Relaxed structures from a DFT study of Al at the coincidence interface of Mo(110) with TiN(001)

They can include metastable forms and reference structures, such as a clean host or a free molecule. Learned potentials proposed many of the starting structures, and made any amorphous part.

A periodic cell (AlMo70N40Ti40), relaxed in r2SCAN with the first 32 atoms held:
151
Lattice="8.1857 0 0 1.819 10.29 0 0 0 22.2019" pbc="T T T"
N 4.09 0.006 18.455
N 6.087 2.063 18.514
N 3.911 8.24 18.514
N 8.182 0.006 18.633
Ti 6.169 0.065 18.627
Ti 4.034 2.012 18.583
Ti 6.021 4.099 18.626
Ti 3.978 6.204 18.626
Ti 5.964 8.291 18.583
Ti 3.829 10.238 18.627
N 2.019 2.012 18.674
Ti 8.172 2.114 18.725
N 4.009 4.093 18.707
N 8.087 4.115 18.713
Ti 1.993 4.153 18.685
N 1.911 6.188 18.713
N 5.989 6.21 18.707
Ti 8.005 6.15 18.685
Ti 1.826 8.189 18.725
N 7.979 8.291 18.674
Mo 4.085 3.926 20.912
Mo 5.914 6.377 20.912
Mo 2.296 1.406 21.02
Mo 7.702 8.897 21.02
Mo 7.676 1.219 21.227
Mo 5.025 1.287 21.184
Mo 6.89 3.856 21.203
Mo 3.109 6.447 21.203
Mo 4.973 9.016 21.184
Mo 2.322 9.084 21.227
Mo 1.296 3.853 21.275
Mo 8.702 6.45 21.275
Mo 1.369 0.048 1.15
Mo 4.089 0.007 1.055
Mo 3.176 2.607 1.104
Mo 5.879 2.581 1.092
Mo 2.302 5.148 1.147
Mo 4.998 5.151 1.083
Mo 7.695 5.158 1.147
Mo 4.117 7.723 1.092
Mo 6.821 7.696 1.105
Mo 0.459 2.556 1.164
Mo 9.539 7.749 1.165
Mo 8.628 10.256 1.15
Mo 2.289 1.29 3.338
Mo 4.995 1.299 3.335
Mo 4.097 3.865 3.341
Mo 6.812 3.875 3.341
Mo 3.183 6.43 3.341
Mo 5.9 6.441 3.342
Mo 2.283 9.01 3.35
Mo 5.001 9.006 3.335
Mo 7.708 9.015 3.338
Mo 7.714 1.295 3.35
Mo 1.358 3.863 3.351
Mo 8.638 6.442 3.352
Mo 4.089 0.008 5.544
Mo 5.917 2.598 5.536
Mo 4.079 7.708 5.536
Mo 1.354 0.015 5.553
Mo 6.822 0.001 5.553
Mo 0.472 2.578 5.553
Mo 3.177 2.597 5.567
Mo 2.27 5.152 5.565
Mo 4.997 5.152 5.584
Mo 7.725 5.154 5.565
Mo 6.817 7.707 5.566
Mo 9.523 7.728 5.553
Mo 5.093 1.424 7.664
Mo 4.902 8.882 7.662
Mo 2.29 1.29 7.775
Mo 7.745 1.282 7.782
Mo 1.359 3.82 7.803
Mo 4.11 3.91 7.823
Mo 6.917 3.906 7.769
Mo 3.079 6.4 7.769
Mo 5.886 6.396 7.823
Mo 8.635 6.488 7.805
Mo 2.252 9.026 7.782
Mo 7.707 9.018 7.774
Al 4.088 0.005 9.433
Mo 6.605 0.043 9.985
Mo 8.376 2.408 10.009
Mo 1.625 7.892 10.007
Mo 3.39 10.265 9.985
Mo 3.648 2.363 10.085
Mo 5.795 4.072 10.103
Mo 2.109 4.552 10.134
Mo 7.897 5.74 10.132
Mo 4.202 6.225 10.102
Mo 6.365 7.936 10.075
Ti 4.091 0.005 12.01
N 2.026 0 12.147
N 6.155 0.012 12.148
Ti 6.089 2.067 12.131
Ti 3.911 8.235 12.128
Ti 8.183 0.006 12.202
Ti 1.969 2.087 12.193
N 4.013 2.071 12.186
N 8.131 2.08 12.212
N 1.869 8.222 12.211
N 5.988 8.23 12.182
Ti 8.031 8.215 12.192
N 1.951 4.148 12.3
N 6.034 4.098 12.266
Ti 8.092 4.108 12.264
Ti 3.989 4.154 12.269
Ti 6.011 6.149 12.266
Ti 1.907 6.194 12.261
N 3.967 6.203 12.265
N 8.05 6.153 12.299
N 4.09 0.005 14.236
Ti 6.135 0.013 14.286
N 8.183 0.006 14.315
N 1.995 2.062 14.337
Ti 4.036 2.051 14.303
N 6.088 2.061 14.287
Ti 8.138 2.067 14.326
Ti 1.861 8.235 14.324
N 3.912 8.242 14.287
N 8.004 8.24 14.336
Ti 5.963 8.251 14.302
Ti 3.864 10.289 14.285
Ti 1.956 4.127 14.392
N 3.997 4.121 14.38
Ti 6.039 4.107 14.365
N 8.089 4.122 14.386
N 1.91 6.18 14.386
Ti 3.96 6.195 14.366
N 6.002 6.181 14.379
Ti 8.043 6.176 14.391
Ti 4.089 0.006 16.447
N 2.042 0.005 16.451
N 6.138 0.008 16.451
Ti 8.183 0.006 16.482
Ti 1.992 2.05 16.511
N 4.044 2.059 16.455
Ti 6.097 2.051 16.463
N 8.14 2.059 16.498
N 1.95 4.119 16.546
Ti 3.994 4.113 16.535
N 6.048 4.122 16.509
Ti 8.098 4.109 16.524
Ti 1.9 6.193 16.525
N 3.95 6.181 16.509
Ti 6.005 6.19 16.534
N 8.049 6.184 16.545
N 1.858 8.244 16.498
N 5.955 8.243 16.454
Ti 3.901 8.251 16.462
Ti 8.007 8.253 16.51

A periodic cell (AlMo70N40Ti40), relaxed in r2SCAN with the first 32 atoms held:
151
Lattice="8.1857 0 0 1.819 10.29 0 0 0 22.2019" pbc="T T T"
N 4.09 0.006 18.455
N 6.087 2.063 18.514
N 3.911 8.24 18.514
N 8.182 0.006 18.633
Ti 6.169 0.065 18.627
Ti 4.034 2.012 18.583
Ti 6.021 4.099 18.626
Ti 3.978 6.204 18.626
Ti 5.964 8.291 18.583
Ti 3.829 10.238 18.627
N 2.019 2.012 18.674
Ti 8.172 2.114 18.725
N 4.009 4.093 18.707
N 8.087 4.115 18.713
Ti 1.993 4.153 18.685
N 1.911 6.188 18.713
N 5.989 6.21 18.707
Ti 8.005 6.15 18.685
Ti 1.826 8.189 18.725
N 7.979 8.291 18.674
Mo 4.085 3.926 20.912
Mo 5.914 6.377 20.912
Mo 2.296 1.406 21.02
Mo 7.702 8.897 21.02
Mo 7.676 1.219 21.227
Mo 5.025 1.287 21.184
Mo 6.89 3.856 21.203
Mo 3.109 6.447 21.203
Mo 4.973 9.016 21.184
Mo 2.322 9.084 21.227
Mo 1.296 3.853 21.275
Mo 8.702 6.45 21.275
Mo 1.366 0.012 1.149
Mo 5.883 2.549 1.092
Mo 3.177 2.572 1.105
Mo 2.305 5.113 1.144
Mo 4.998 5.117 1.088
Mo 7.696 5.122 1.149
Mo 4.121 7.688 1.091
Mo 6.821 7.658 1.096
Mo 8.627 10.219 1.149
Mo 5.908 10.265 1.055
Mo 0.459 2.519 1.162
Mo 9.543 7.712 1.165
Mo 2.29 1.227 3.332
Mo 4.997 1.228 3.334
Mo 4.106 3.798 3.342
Mo 6.816 3.802 3.346
Mo 3.19 6.367 3.345
Mo 5.904 6.366 3.343
Mo 2.289 8.945 3.344
Mo 5.006 8.931 3.324
Mo 7.712 8.945 3.329
Mo 7.717 1.23 3.353
Mo 1.364 3.796 3.352
Mo 8.643 6.374 3.352
Mo 7.733 5.053 5.549
Mo 1.353 7.631 5.548
Mo 3.178 10.193 5.544
Mo 5.892 10.17 5.509
Mo 8.648 10.172 5.543
Mo 0.466 2.477 5.553
Mo 3.178 2.501 5.564
Mo 5.903 2.473 5.553
Mo 2.3 5.045 5.557
Mo 5.007 5.058 5.587
Mo 4.095 7.625 5.551
Mo 6.814 7.616 5.573
Mo 4.906 1.023 7.597
Mo 6.919 3.811 7.725
Mo 3.141 6.293 7.743
Mo 8.718 6.354 7.736
Mo 7.748 1.139 7.763
Mo 2.271 1.167 7.771
Mo 1.387 3.717 7.796
Mo 4.151 3.77 7.846
Mo 5.933 6.322 7.831
Mo 4.924 8.819 7.815
Mo 7.696 8.839 7.804
Mo 2.265 8.92 7.774
Al 5.953 2.186 9.452
Mo 3.426 2.288 9.982
Mo 8.461 2.386 10.003
Mo 3.608 10.109 9.964
Mo 8.395 10.096 9.998
Mo 2.112 4.629 10.075
Mo 7.816 6.086 10.127
Mo 4.116 6.46 10.123
Mo 1.688 7.902 10.068
Mo 6.136 8.306 10.085
Mo 5.837 4.496 10.228
Ti 6.076 2.123 12.048
Ti 4.075 0.07 12.054
N 6.146 0.061 12.147
Ti 8.192 0.056 12.149
N 4.002 2.125 12.138
N 2.028 0.059 12.182
Ti 1.969 2.123 12.209
N 8.131 2.138 12.177
Ti 3.958 4.206 12.22
Ti 8.087 4.188 12.196
N 1.852 8.273 12.243
Ti 3.896 8.313 12.208
N 5.954 8.323 12.238
Ti 7.992 8.27 12.211
N 1.931 4.207 12.266
N 6.013 4.186 12.284
Ti 1.891 6.24 12.291
N 8.025 6.229 12.297
N 3.937 6.267 12.294
Ti 5.983 6.276 12.305
N 4.083 0.056 14.242
Ti 2.033 0.046 14.303
Ti 6.131 0.059 14.282
N 8.172 0.052 14.302
N 1.989 2.107 14.334
Ti 4.033 2.098 14.3
N 6.08 2.104 14.266
Ti 8.124 2.109 14.303
Ti 6.029 4.149 14.348
Ti 1.846 8.283 14.35
N 3.898 8.284 14.329
Ti 5.951 8.303 14.33
Ti 1.944 4.167 14.376
N 3.986 4.163 14.363
N 8.079 4.163 14.36
N 1.896 6.223 14.394
Ti 3.946 6.23 14.382
N 5.99 6.221 14.397
Ti 8.032 6.216 14.39
N 7.992 8.285 14.351
Ti 4.088 0.032 16.444
N 6.134 0.03 16.448
N 2.036 0.029 16.458
Ti 8.175 0.033 16.488
Ti 1.985 2.076 16.501
N 4.04 2.08 16.453
Ti 6.096 2.073 16.468
N 8.134 2.081 16.488
N 1.946 4.139 16.538
Ti 3.992 4.129 16.536
N 6.044 4.14 16.502
Ti 8.091 4.126 16.521
Ti 1.894 6.209 16.524
N 3.945 6.199 16.516
Ti 6.001 6.204 16.536
N 8.044 6.204 16.545
N 1.852 8.266 16.509
Ti 3.892 8.274 16.469
N 5.951 8.263 16.467
Ti 8.006 8.273 16.519

A periodic cell (AlMo69N40Ti40), relaxed in r2SCAN with the first 32 atoms held:
150
Lattice="8.1857 0 0 1.819 10.29 0 0 0 22.2019" pbc="T T T"
N 4.09 0.006 18.455
N 6.087 2.063 18.514
N 3.911 8.24 18.514
N 8.182 0.006 18.633
Ti 6.169 0.065 18.627
Ti 4.034 2.012 18.583
Ti 6.021 4.099 18.626
Ti 3.978 6.204 18.626
Ti 5.964 8.291 18.583
Ti 3.829 10.238 18.627
N 2.019 2.012 18.674
Ti 8.172 2.114 18.725
N 4.009 4.093 18.707
N 8.087 4.115 18.713
Ti 1.993 4.153 18.685
N 1.911 6.188 18.713
N 5.989 6.21 18.707
Ti 8.005 6.15 18.685
Ti 1.826 8.189 18.725
N 7.979 8.291 18.674
Mo 4.085 3.926 20.912
Mo 5.914 6.377 20.912
Mo 2.296 1.406 21.02
Mo 7.702 8.897 21.02
Mo 7.676 1.219 21.227
Mo 5.025 1.287 21.184
Mo 6.89 3.856 21.203
Mo 3.109 6.447 21.203
Mo 4.973 9.016 21.184
Mo 2.322 9.084 21.227
Mo 1.296 3.853 21.275
Mo 8.702 6.45 21.275
Mo 4.09 0.005 1.072
Mo 3.178 2.603 1.119
Mo 5.882 2.58 1.103
Mo 5.003 5.148 1.103
Mo 4.117 7.72 1.104
Mo 6.821 7.696 1.119
Mo 1.372 0.044 1.164
Mo 0.456 2.551 1.178
Mo 2.303 5.141 1.155
Mo 7.699 5.158 1.155
Mo 9.541 7.749 1.177
Mo 8.629 10.253 1.166
Mo 2.287 1.286 3.357
Mo 4.996 1.29 3.358
Mo 7.721 1.288 3.372
Mo 1.368 3.853 3.383
Mo 4.098 3.863 3.363
Mo 6.813 3.863 3.366
Mo 3.189 6.434 3.364
Mo 5.903 6.434 3.367
Mo 8.64 6.434 3.372
Mo 2.277 9.011 3.386
Mo 5.004 9.002 3.361
Mo 7.713 9.009 3.36
Mo 6.79 0.013 5.616
Mo 0.468 2.574 5.576
Mo 3.211 2.561 5.627
Mo 5.923 2.58 5.566
Mo 4.998 5.149 5.604
Mo 7.724 5.145 5.589
Mo 2.276 5.151 5.588
Mo 4.098 7.713 5.584
Mo 6.815 7.705 5.603
Mo 9.54 7.718 5.582
Mo 3.185 10.289 5.586
Mo 5.895 10.283 5.571
Mo 7.76 1.243 7.807
Mo 2.281 1.302 7.805
Al 5.039 1.319 7.81
Mo 1.346 3.822 7.81
Mo 6.868 3.84 7.791
Mo 4.09 3.903 7.842
Mo 3.115 6.431 7.776
Mo 5.905 6.406 7.841
Mo 8.653 6.458 7.812
Mo 2.272 9.028 7.803
Mo 7.713 8.985 7.792
Mo 4.977 8.998 7.861
Mo 6.459 0.06 9.945
Mo 3.712 2.057 10.034
Mo 8.311 2.467 9.993
Mo 1.617 7.902 10.013
Mo 6.251 8.256 10.037
Mo 3.632 10.131 9.973
Mo 5.732 4.068 10.084
Mo 2.189 4.516 10.093
Mo 7.805 5.798 10.097
Mo 4.257 6.284 10.083
Ti 4.096 0.006 12.039
Ti 8.183 0.008 12.097
Ti 1.99 2.091 12.112
Ti 6.082 2.061 12.107
Ti 3.91 8.248 12.124
Ti 8 8.221 12.129
N 2.033 0.006 12.166
N 6.151 0.01 12.151
N 4.021 2.053 12.184
N 8.137 2.077 12.176
Ti 3.99 4.135 12.202
Ti 8.09 4.116 12.192
Ti 1.896 6.187 12.203
Ti 6 6.171 12.211
N 1.853 8.227 12.194
N 5.969 8.252 12.207
N 1.953 4.143 12.265
N 6.032 4.102 12.257
N 3.958 6.207 12.256
N 8.035 6.164 12.27
N 4.089 0.009 14.237
Ti 2.037 0.003 14.265
Ti 6.141 0.014 14.267
N 8.179 0.007 14.279
Ti 4.034 2.049 14.276
N 1.995 2.064 14.311
N 6.089 2.06 14.275
Ti 8.14 2.064 14.283
Ti 6.034 4.107 14.341
Ti 3.956 6.195 14.346
Ti 1.856 8.24 14.297
N 3.906 8.244 14.284
N 8.001 8.241 14.314
Ti 5.958 8.256 14.295
Ti 1.956 4.127 14.355
N 3.995 4.121 14.352
N 8.087 4.122 14.351
N 1.905 6.182 14.354
N 5.997 6.182 14.356
Ti 8.037 6.177 14.362
N 2.039 0.008 16.442
Ti 4.087 0.009 16.439
N 6.138 0.007 16.44
N 4.042 2.062 16.444
N 5.955 8.243 16.448
Ti 8.183 0.009 16.481
Ti 1.986 2.055 16.509
Ti 6.101 2.053 16.456
N 8.139 2.059 16.478
N 1.949 4.12 16.527
Ti 3.992 4.114 16.53
N 6.047 4.122 16.495
Ti 8.098 4.11 16.509
Ti 1.898 6.191 16.508
N 3.949 6.181 16.497
Ti 6.005 6.187 16.531
N 8.048 6.184 16.529
N 1.857 8.245 16.483
Ti 8.01 8.25 16.51
Ti 3.897 8.251 16.456

A periodic cell (AlMo69N40Ti40), relaxed in r2SCAN with the first 32 atoms held:
150
Lattice="8.1857 0 0 1.819 10.29 0 0 0 22.2019" pbc="T T T"
N 4.09 0.006 18.455
N 6.087 2.063 18.514
N 3.911 8.24 18.514
N 8.182 0.006 18.633
Ti 6.169 0.065 18.627
Ti 4.034 2.012 18.583
Ti 6.021 4.099 18.626
Ti 3.978 6.204 18.626
Ti 5.964 8.291 18.583
Ti 3.829 10.238 18.627
N 2.019 2.012 18.674
Ti 8.172 2.114 18.725
N 4.009 4.093 18.707
N 8.087 4.115 18.713
Ti 1.993 4.153 18.685
N 1.911 6.188 18.713
N 5.989 6.21 18.707
Ti 8.005 6.15 18.685
Ti 1.826 8.189 18.725
N 7.979 8.291 18.674
Mo 4.085 3.926 20.912
Mo 5.914 6.377 20.912
Mo 2.296 1.406 21.02
Mo 7.702 8.897 21.02
Mo 7.676 1.219 21.227
Mo 5.025 1.287 21.184
Mo 6.89 3.856 21.203
Mo 3.109 6.447 21.203
Mo 4.973 9.016 21.184
Mo 2.322 9.084 21.227
Mo 1.296 3.853 21.275
Mo 8.702 6.45 21.275
Mo 4.091 0.008 1.074
Mo 3.176 2.608 1.114
Mo 5.881 2.587 1.107
Mo 5.002 5.154 1.101
Mo 4.117 7.726 1.103
Mo 6.82 7.702 1.119
Mo 1.37 0.049 1.165
Mo 0.46 2.559 1.177
Mo 2.308 5.148 1.159
Mo 7.699 5.162 1.156
Mo 9.539 7.754 1.179
Mo 8.633 10.261 1.162
Mo 2.289 1.299 3.36
Mo 4.995 1.301 3.364
Mo 7.718 1.296 3.379
Mo 1.356 3.873 3.382
Mo 4.099 3.871 3.364
Mo 6.816 3.87 3.364
Mo 3.187 6.445 3.358
Mo 5.902 6.45 3.352
Mo 8.641 6.444 3.367
Mo 2.289 9.013 3.388
Mo 5.004 9.016 3.366
Mo 7.713 9.021 3.361
Mo 1.368 0.024 5.601
Mo 4.088 0.025 5.574
Mo 6.812 0.016 5.602
Mo 0.466 2.581 5.581
Mo 3.185 2.59 5.607
Mo 5.908 2.583 5.582
Mo 2.277 5.164 5.579
Mo 4.992 5.158 5.578
Mo 7.702 5.179 5.605
Mo 4.118 7.718 5.616
Mo 6.83 7.734 5.583
Mo 9.544 7.743 5.572
Mo 2.298 1.319 7.803
Mo 7.729 1.268 7.814
Mo 1.343 3.848 7.81
Mo 6.901 3.842 7.782
Mo 4.119 3.959 7.835
Mo 3.094 6.453 7.787
Mo 8.668 6.471 7.808
Mo 2.261 9.047 7.814
Mo 7.686 8.992 7.794
Mo 5.027 1.353 7.863
Al 5.919 6.393 7.855
Mo 4.949 8.998 7.863
Mo 6.398 0.15 9.957
Mo 3.739 2.033 10.046
Mo 8.376 2.444 10.002
Mo 7.765 5.773 10.047
Mo 1.623 7.888 9.996
Mo 6.256 8.239 10.018
Mo 3.613 10.141 9.961
Mo 5.725 3.974 10.083
Mo 2.25 4.478 10.093
Mo 4.27 6.298 10.081
Ti 8.184 0.003 12.09
Ti 1.999 2.079 12.128
Ti 6.096 2.057 12.122
Ti 3.906 8.24 12.123
Ti 8.002 8.212 12.119
Ti 5.911 10.287 12.051
N 6.152 0.005 12.162
N 4.032 2.044 12.208
N 8.153 2.073 12.188
Ti 4 4.134 12.207
Ti 8.103 4.115 12.178
Ti 1.896 6.184 12.173
N 3.962 6.2 12.245
Ti 6.01 6.157 12.2
N 1.85 8.227 12.188
N 5.972 8.246 12.195
N 3.849 10.288 12.168
N 1.964 4.137 12.268
N 6.041 4.095 12.26
N 8.037 6.157 12.253
N 4.092 0.002 14.241
Ti 6.143 0.009 14.272
N 8.183 0.003 14.277
Ti 4.04 2.045 14.295
N 1.998 2.061 14.313
N 6.094 2.057 14.283
Ti 8.145 2.061 14.299
Ti 6.041 4.104 14.345
N 8.093 4.118 14.345
N 1.907 6.178 14.347
Ti 3.958 6.192 14.336
Ti 1.855 8.235 14.292
N 3.907 8.24 14.279
N 8.002 8.236 14.306
Ti 5.959 8.251 14.294
Ti 3.858 10.288 14.275
Ti 1.96 4.126 14.357
N 3.999 4.119 14.353
N 6 6.178 14.35
Ti 8.041 6.172 14.356
N 2.04 0.005 16.444
Ti 4.09 0.005 16.439
N 6.14 0.004 16.442
N 5.955 8.24 16.447
Ti 8.183 0.005 16.484
Ti 1.988 2.053 16.506
N 4.043 2.06 16.45
Ti 6.102 2.052 16.456
N 8.141 2.057 16.483
N 1.95 4.118 16.528
Ti 3.993 4.115 16.529
N 6.049 4.122 16.496
Ti 8.1 4.111 16.507
Ti 1.9 6.19 16.512
N 3.951 6.179 16.493
Ti 6.006 6.186 16.529
N 8.049 6.182 16.526
N 1.858 8.242 16.481
Ti 3.897 8.248 16.453
Ti 8.011 8.246 16.503

A periodic cell (AlMo69N40Ti40), relaxed in r2SCAN with the first 32 atoms held:
150
Lattice="8.1857 0 0 1.819 10.29 0 0 0 22.2019" pbc="T T T"
N 4.09 0.006 18.455
N 6.087 2.063 18.514
N 3.911 8.24 18.514
N 8.182 0.006 18.633
Ti 6.169 0.065 18.627
Ti 4.034 2.012 18.583
Ti 6.021 4.099 18.626
Ti 3.978 6.204 18.626
Ti 5.964 8.291 18.583
Ti 3.829 10.238 18.627
N 2.019 2.012 18.674
Ti 8.172 2.114 18.725
N 4.009 4.093 18.707
N 8.087 4.115 18.713
Ti 1.993 4.153 18.685
N 1.911 6.188 18.713
N 5.989 6.21 18.707
Ti 8.005 6.15 18.685
Ti 1.826 8.189 18.725
N 7.979 8.291 18.674
Mo 4.085 3.926 20.912
Mo 5.914 6.377 20.912
Mo 2.296 1.406 21.02
Mo 7.702 8.897 21.02
Mo 7.676 1.219 21.227
Mo 5.025 1.287 21.184
Mo 6.89 3.856 21.203
Mo 3.109 6.447 21.203
Mo 4.973 9.016 21.184
Mo 2.322 9.084 21.227
Mo 1.296 3.853 21.275
Mo 8.702 6.45 21.275
Mo 4.091 0.005 1.07
Mo 3.174 2.604 1.121
Mo 5.88 2.581 1.103
Mo 4.999 5.148 1.101
Mo 4.116 7.721 1.105
Mo 6.817 7.697 1.119
Mo 1.369 0.044 1.167
Mo 0.453 2.55 1.174
Mo 2.301 5.143 1.156
Mo 7.697 5.159 1.159
Mo 9.539 7.749 1.179
Mo 8.627 10.252 1.163
Mo 2.284 1.287 3.362
Mo 4.991 1.29 3.362
Mo 7.715 1.294 3.377
Mo 1.358 3.859 3.372
Mo 4.097 3.859 3.36
Mo 6.802 3.868 3.377
Mo 3.187 6.433 3.359
Mo 5.901 6.436 3.361
Mo 8.631 6.441 3.368
Mo 2.277 9.009 3.376
Mo 5.002 9.005 3.365
Mo 7.718 9.006 3.373
Mo 1.366 0.013 5.594
Mo 4.088 0.009 5.579
Mo 6.802 0.004 5.598
Mo 0.456 2.569 5.587
Mo 3.189 2.577 5.608
Mo 5.902 2.57 5.584
Mo 2.256 5.132 5.553
Mo 7.712 5.147 5.581
Mo 4.974 5.161 5.635
Mo 1.379 7.708 5.609
Mo 4.105 7.725 5.567
Mo 6.811 7.717 5.599
Mo 2.287 1.292 7.8
Mo 5.017 1.313 7.85
Mo 7.732 1.278 7.809
Mo 1.36 3.856 7.808
Mo 4.106 3.856 7.838
Mo 6.889 3.877 7.785
Al 3.106 6.42 7.76
Mo 8.632 6.485 7.81
Mo 7.703 8.998 7.796
Mo 2.255 9.052 7.807
Mo 5.901 6.392 7.85
Mo 4.944 8.921 7.856
Mo 6.401 0.142 9.971
Mo 3.737 2.04 10.032
Mo 8.36 2.439 9.997
Mo 1.619 7.889 9.973
Mo 6.261 8.283 10.035
Mo 3.622 10.153 9.964
Mo 5.726 4.04 10.072
Mo 2.211 4.532 10.095
Mo 7.819 5.784 10.087
Mo 4.257 6.272 10.105
Ti 0.002 0.007 12.089
Ti 4.091 0.011 12.051
Ti 2.001 2.087 12.119
Ti 6.092 2.061 12.12
Ti 8.007 8.22 12.111
Ti 3.909 8.253 12.113
N 2.032 0.01 12.171
N 6.154 0.012 12.168
N 4.033 2.055 12.202
N 8.152 2.077 12.187
Ti 3.999 4.131 12.211
Ti 8.104 4.116 12.191
Ti 1.909 6.195 12.195
N 3.97 6.212 12.244
Ti 6.006 6.167 12.204
N 1.855 8.23 12.181
N 5.973 8.254 12.201
N 1.965 4.143 12.261
N 6.041 4.101 12.251
N 8.046 6.162 12.255
N 4.092 0.008 14.241
Ti 2.039 0.003 14.274
Ti 6.144 0.013 14.272
N 8.184 0.008 14.278
N 1.999 2.066 14.312
Ti 4.042 2.051 14.297
N 6.095 2.061 14.28
Ti 8.145 2.064 14.294
Ti 6.043 4.109 14.343
N 8.095 4.124 14.349
Ti 3.967 6.198 14.327
Ti 8.04 6.177 14.344
Ti 1.855 8.243 14.291
N 3.909 8.245 14.278
N 8.005 8.24 14.308
Ti 5.963 8.255 14.289
Ti 1.962 4.128 14.357
N 4.002 4.124 14.352
N 1.911 6.183 14.351
N 6.002 6.183 14.356
N 2.041 0.007 16.442
Ti 4.089 0.007 16.438
N 6.141 0.006 16.442
N 4.044 2.062 16.45
N 5.957 8.242 16.448
Ti 8.184 0.007 16.483
Ti 1.988 2.055 16.509
Ti 6.103 2.054 16.456
N 8.142 2.06 16.482
N 1.951 4.12 16.527
Ti 3.994 4.118 16.526
N 6.05 4.123 16.496
Ti 8.101 4.112 16.508
Ti 1.9 6.193 16.509
N 3.951 6.182 16.492
Ti 6.007 6.189 16.53
N 8.05 6.184 16.523
N 1.859 8.245 16.48
Ti 3.897 8.249 16.457
Ti 8.013 8.248 16.508

A periodic cell (AlMo69N40Ti40), relaxed in r2SCAN with the first 32 atoms held:
150
Lattice="8.1857 0 0 1.819 10.29 0 0 0 22.2019" pbc="T T T"
N 4.09 0.006 18.455
N 6.087 2.063 18.514
N 3.911 8.24 18.514
N 8.182 0.006 18.633
Ti 6.169 0.065 18.627
Ti 4.034 2.012 18.583
Ti 6.021 4.099 18.626
Ti 3.978 6.204 18.626
Ti 5.964 8.291 18.583
Ti 3.829 10.238 18.627
N 2.019 2.012 18.674
Ti 8.172 2.114 18.725
N 4.009 4.093 18.707
N 8.087 4.115 18.713
Ti 1.993 4.153 18.685
N 1.911 6.188 18.713
N 5.989 6.21 18.707
Ti 8.005 6.15 18.685
Ti 1.826 8.189 18.725
N 7.979 8.291 18.674
Mo 4.085 3.926 20.912
Mo 5.914 6.377 20.912
Mo 2.296 1.406 21.02
Mo 7.702 8.897 21.02
Mo 7.676 1.219 21.227
Mo 5.025 1.287 21.184
Mo 6.89 3.856 21.203
Mo 3.109 6.447 21.203
Mo 4.973 9.016 21.184
Mo 2.322 9.084 21.227
Mo 1.296 3.853 21.275
Mo 8.702 6.45 21.275
Mo 4.092 0.001 1.071
Mo 3.18 2.595 1.117
Mo 5.886 2.57 1.109
Mo 5 5.141 1.098
Mo 4.126 7.715 1.103
Mo 6.825 7.689 1.118
Mo 1.37 0.04 1.168
Mo 0.466 2.547 1.177
Mo 2.308 5.139 1.153
Mo 7.7 5.152 1.158
Mo 9.546 7.742 1.179
Mo 8.631 10.25 1.164
Mo 2.303 1.267 3.379
Mo 4.998 1.282 3.364
Mo 7.726 1.278 3.377
Mo 1.367 3.843 3.373
Mo 4.104 3.851 3.363
Mo 6.815 3.851 3.366
Mo 3.188 6.426 3.375
Mo 5.907 6.421 3.36
Mo 8.65 6.422 3.37
Mo 2.295 8.992 3.369
Mo 5.01 8.995 3.358
Mo 7.714 9.002 3.351
Mo 0.471 2.557 5.587
Mo 3.194 2.567 5.612
Mo 5.906 2.563 5.582
Mo 2.292 5.125 5.584
Mo 5.005 5.125 5.607
Mo 7.734 5.121 5.582
Mo 4.103 7.701 5.579
Mo 6.81 7.684 5.571
Mo 9.518 7.726 5.603
Mo 3.206 10.28 5.593
Mo 5.947 10.252 5.637
Mo 8.662 10.288 5.559
Mo 7.714 1.208 7.806
Mo 2.288 1.271 7.804
Mo 1.346 3.786 7.815
Mo 6.889 3.848 7.784
Mo 4.109 3.88 7.848
Mo 3.12 6.397 7.777
Mo 5.932 6.42 7.829
Mo 8.689 6.406 7.796
Mo 2.295 8.993 7.811
Al 7.737 8.966 7.77
Mo 5.026 1.324 7.88
Mo 4.946 8.938 7.861
Mo 6.366 0.157 9.992
Mo 3.725 2.048 10.028
Mo 8.338 2.432 9.989
Mo 1.6 7.88 9.976
Mo 6.267 8.318 10.047
Mo 3.574 10.162 9.958
Mo 5.743 4.061 10.083
Mo 2.169 4.551 10.082
Mo 7.775 5.833 10.094
Mo 4.286 6.302 10.071
Ti 4.073 0.022 12.059
Ti 8.171 0.019 12.087
Ti 1.986 2.096 12.109
Ti 6.082 2.072 12.11
Ti 7.999 8.231 12.134
Ti 3.894 8.26 12.118
N 2.018 0.019 12.166
N 6.141 0.028 12.171
N 4.018 2.069 12.204
N 8.139 2.091 12.186
Ti 3.985 4.149 12.201
Ti 8.094 4.13 12.194
Ti 1.898 6.204 12.184
N 3.957 6.218 12.244
Ti 5.997 6.191 12.202
N 1.841 8.242 12.185
N 5.959 8.27 12.202
N 6.03 4.114 12.253
N 1.953 4.154 12.255
N 8.033 6.177 12.265
N 4.082 0.018 14.243
Ti 2.029 0.012 14.273
Ti 6.134 0.026 14.271
N 8.175 0.017 14.278
N 1.99 2.074 14.309
Ti 4.033 2.061 14.292
N 6.086 2.071 14.279
Ti 8.136 2.076 14.296
N 3.992 4.132 14.35
Ti 6.032 4.119 14.337
N 8.086 4.132 14.349
N 1.902 6.191 14.348
Ti 3.953 6.203 14.343
Ti 1.849 8.249 14.297
N 7.994 8.249 14.312
N 3.9 8.252 14.279
Ti 5.952 8.263 14.292
Ti 1.955 4.136 14.353
N 5.994 6.191 14.353
Ti 8.034 6.183 14.356
N 2.036 0.013 16.442
Ti 4.086 0.012 16.438
N 6.136 0.011 16.441
N 4.039 2.066 16.449
N 5.952 8.246 16.447
Ti 8.178 0.012 16.483
Ti 1.984 2.06 16.511
Ti 6.098 2.058 16.459
N 8.137 2.063 16.482
N 1.946 4.124 16.525
Ti 3.989 4.121 16.527
N 6.045 4.127 16.494
Ti 8.097 4.116 16.505
Ti 1.896 6.196 16.508
N 3.947 6.185 16.495
Ti 6.003 6.192 16.53
N 8.046 6.189 16.528
N 1.854 8.249 16.482
Ti 3.893 8.254 16.456
Ti 8.008 8.253 16.506
